Relaxed surfaces of MgHf4N5 (I4/m)

Miller indices refer to the conventional cell with roughly a = 7.1 Å, c = 4.5 Å. A slab's termination, or an adsorbate's site, needn't be the most stable one. Unless it was free, the lattice is the bulk crystal's, which may come from another functional.

A (001) slab with O added as an adsorbate (16 Hf, 4 Mg, 20 N and 1 O atoms), relaxed in RPBE with the first 20 atoms held:
41
Lattice="7.1975 0 0 0 7.1975 0 0 0 21.7949" pbc="T T F"
N 5.014 0.712 6.225
N 0.712 2.184 6.225
N 3.599 3.599 6.193
N 6.485 5.014 6.225
N 2.184 6.485 6.225
Mg 0 0 6.266
Hf 2.845 1.435 6.37
Hf 5.762 2.845 6.37
Hf 1.435 4.353 6.37
Hf 4.353 5.762 6.37
N 0 0 8.538
N 2.903 1.469 8.453
N 5.729 2.903 8.453
Mg 3.599 3.599 8.509
N 1.469 4.295 8.453
N 4.295 5.729 8.453
Hf 5.075 0.725 8.573
Hf 0.725 2.122 8.573
Hf 6.472 5.075 8.573
Hf 2.122 6.472 8.573
Hf 2.835 1.487 10.746
Hf 5.787 2.854 10.748
Hf 4.329 5.725 10.741
N 0.716 2.168 10.8
N 3.594 3.602 10.769
Hf 1.451 4.305 10.76
Mg 0.028 0.061 10.863
N 5.065 0.703 10.875
N 6.492 5.057 10.864
N 2.144 6.499 10.882
Hf 5.054 0.767 12.966
N 2.926 1.39 13.029
N 5.771 2.887 13.029
N 1.413 4.374 13.026
Hf 6.455 5.035 12.964
Hf 2.164 6.457 12.972
Mg 3.606 3.593 13.069
N 4.32 5.795 13.05
N 7.19 7.151 13.11
Hf 0.777 2.18 13.538
O 0.8 2.207 15.338

A (001) slab with O added as an adsorbate (16 Hf, 4 Mg, 20 N and 1 O atoms), relaxed in RPBE with the first 20 atoms held:
41
Lattice="7.1975 0 0 0 7.1975 0 0 0 21.7949" pbc="T T F"
N 5.014 0.712 6.225
N 0.712 2.184 6.225
N 3.599 3.599 6.193
N 6.485 5.014 6.225
N 2.184 6.485 6.225
Mg 0 0 6.266
Hf 2.845 1.435 6.37
Hf 5.762 2.845 6.37
Hf 1.435 4.353 6.37
Hf 4.353 5.762 6.37
N 0 0 8.538
N 2.903 1.469 8.453
N 5.729 2.903 8.453
Mg 3.599 3.599 8.509
N 1.469 4.295 8.453
N 4.295 5.729 8.453
Hf 5.075 0.725 8.573
Hf 0.725 2.122 8.573
Hf 6.472 5.075 8.573
Hf 2.122 6.472 8.573
Hf 2.848 1.415 10.728
Hf 5.737 2.907 10.738
N 3.619 3.595 10.747
Hf 1.458 4.363 10.744
N 5.022 0.724 10.842
N 0.705 2.158 10.809
Hf 4.338 5.731 10.767
Mg 0.002 7.168 10.802
N 6.489 5.053 10.922
N 2.156 6.48 10.918
N 7.11 0.134 12.897
Hf 5.029 0.754 12.936
Hf 0.751 2.141 12.9
N 1.523 4.161 12.862
Mg 3.637 3.587 13.024
N 2.859 1.358 13.066
N 5.811 2.9 13.079
N 4.343 5.798 13.118
Hf 6.571 5.094 13.233
Hf 2.077 6.371 13.233
O 0.727 5.74 14.648

A (001) slab (16 Hf, 4 Mg and 20 N atoms), relaxed in RPBE with the first 20 atoms held:
40
Lattice="7.1975 0 0 0 7.1975 0 0 0 21.7949" pbc="T T F"
N 5.014 0.712 6.225
N 0.712 2.184 6.225
N 3.599 3.599 6.193
N 6.485 5.014 6.225
N 2.184 6.485 6.225
Mg 0 0 6.266
Hf 2.845 1.435 6.37
Hf 5.762 2.845 6.37
Hf 1.435 4.353 6.37
Hf 4.353 5.762 6.37
N 0 0 8.538
N 2.903 1.469 8.453
N 5.729 2.903 8.453
Mg 3.599 3.599 8.509
N 1.469 4.295 8.453
N 4.295 5.729 8.453
Hf 5.075 0.725 8.573
Hf 0.725 2.122 8.573
Hf 6.472 5.075 8.573
Hf 2.122 6.472 8.573
Hf 2.875 1.477 10.718
Hf 5.72 2.875 10.718
Hf 1.477 4.322 10.718
Hf 4.322 5.72 10.718
Mg 0 0 10.784
N 5.067 0.698 10.845
N 0.698 2.13 10.845
N 3.599 3.599 10.759
N 6.499 5.068 10.845
N 2.13 6.5 10.845
Hf 5.034 0.753 12.926
Hf 0.753 2.164 12.926
Hf 6.444 5.034 12.926
Hf 2.164 6.444 12.926
Mg 3.599 3.598 13.023
N 0 0 13.104
N 2.886 1.416 13.07
N 5.781 2.885 13.071
N 1.416 4.312 13.07
N 4.312 5.781 13.071

A (310) slab with Mg2 beyond the crystal's formula (40 Hf, 12 Mg and 50 N atoms), relaxed in r2SCAN:
102
Lattice="4.4804 0 0 0 22.4982 0 0 0 28.4989" pbc="T T F"
Mg 0 22.458 7.463
Hf 2.24 0.042 9.74
N 0 4.507 9.716
Mg 0 6.748 9.744
N 0 9.012 9.745
N 2.24 11.238 9.66
N 0 13.528 9.746
N 2.24 15.749 9.717
Mg 2.24 17.972 9.743
Hf 0 20.197 9.743
N 0 22.482 9.703
Hf 0 2.286 9.819
N 2.24 2.316 9.79
N 2.24 6.775 9.797
Hf 2.24 8.992 9.819
N 0 17.993 9.79
N 2.24 20.218 9.832
Hf 2.24 4.508 9.859
Hf 0 11.287 9.857
Hf 2.24 13.504 9.89
Hf 0 15.753 9.865
Hf 0 0 11.946
N 2.24 0.016 11.927
N 0 20.257 11.943
N 0 2.255 11.973
Mg 2.24 2.252 11.991
Hf 0 4.527 12
N 2.24 4.498 11.986
N 0 6.734 12.017
Hf 2.24 6.781 12.011
Hf 0 8.962 12.031
N 2.24 9.008 11.975
N 0 11.294 11.957
Hf 2.24 11.258 12.003
Mg 0 13.517 12.029
N 2.24 13.515 11.986
N 0 15.735 11.994
Hf 2.24 15.773 12.012
Hf 0 18.031 12.009
N 2.24 17.989 12.031
Hf 2.24 20.216 12.016
Hf 2.24 0.011 14.19
N 2.24 2.221 14.169
Hf 0 2.267 14.229
N 2.24 6.791 14.237
N 0 8.999 14.249
Mg 2.24 8.999 14.249
Hf 0 11.242 14.196
N 0 13.485 14.199
Hf 2.24 13.533 14.244
N 0 18.033 14.238
Mg 0 20.248 14.249
N 2.24 20.248 14.249
N 0 4.514 14.3
Hf 2.24 4.465 14.255
Hf 0 6.757 14.303
N 2.24 11.208 14.262
Hf 0 15.732 14.27
N 2.24 15.777 14.33
Hf 2.24 17.987 14.309
N 0 22.464 14.261
N 2.24 0.009 16.468
Hf 2.24 2.225 16.487
N 0 2.264 16.505
Mg 0 4.481 16.47
N 2.24 4.484 16.513
N 0 6.705 16.542
Hf 2.24 6.74 16.496
Hf 0 9.037 16.468
N 2.24 8.991 16.524
Hf 2.24 11.217 16.488
N 0 11.265 16.482
Hf 0 13.471 16.499
N 2.24 13.5 16.513
N 0 15.743 16.526
Mg 2.24 15.747 16.508
Hf 2.24 20.281 16.483
Hf 0 22.466 16.49
Hf 0 17.998 16.553
N 2.24 17.982 16.572
N 0 20.24 16.556
Hf 0 2.245 18.634
Hf 2.24 4.495 18.609
Hf 0 6.712 18.642
Hf 2.24 13.491 18.64
N 0 0.006 18.709
Hf 2.24 9.006 18.68
N 2.24 11.224 18.702
Hf 0 15.712 18.68
N 2.24 15.683 18.709
N 2.24 20.279 18.667
Mg 2.24 0.027 18.756
N 2.24 2.25 18.782
N 0 4.47 18.753
N 2.24 6.761 18.839
N 0 8.987 18.754
Mg 0 11.25 18.755
N 0 13.492 18.783
N 0 18.015 18.795
Hf 2.24 17.957 18.759
Hf 0 20.3 18.756
Mg 0 18.039 21.036
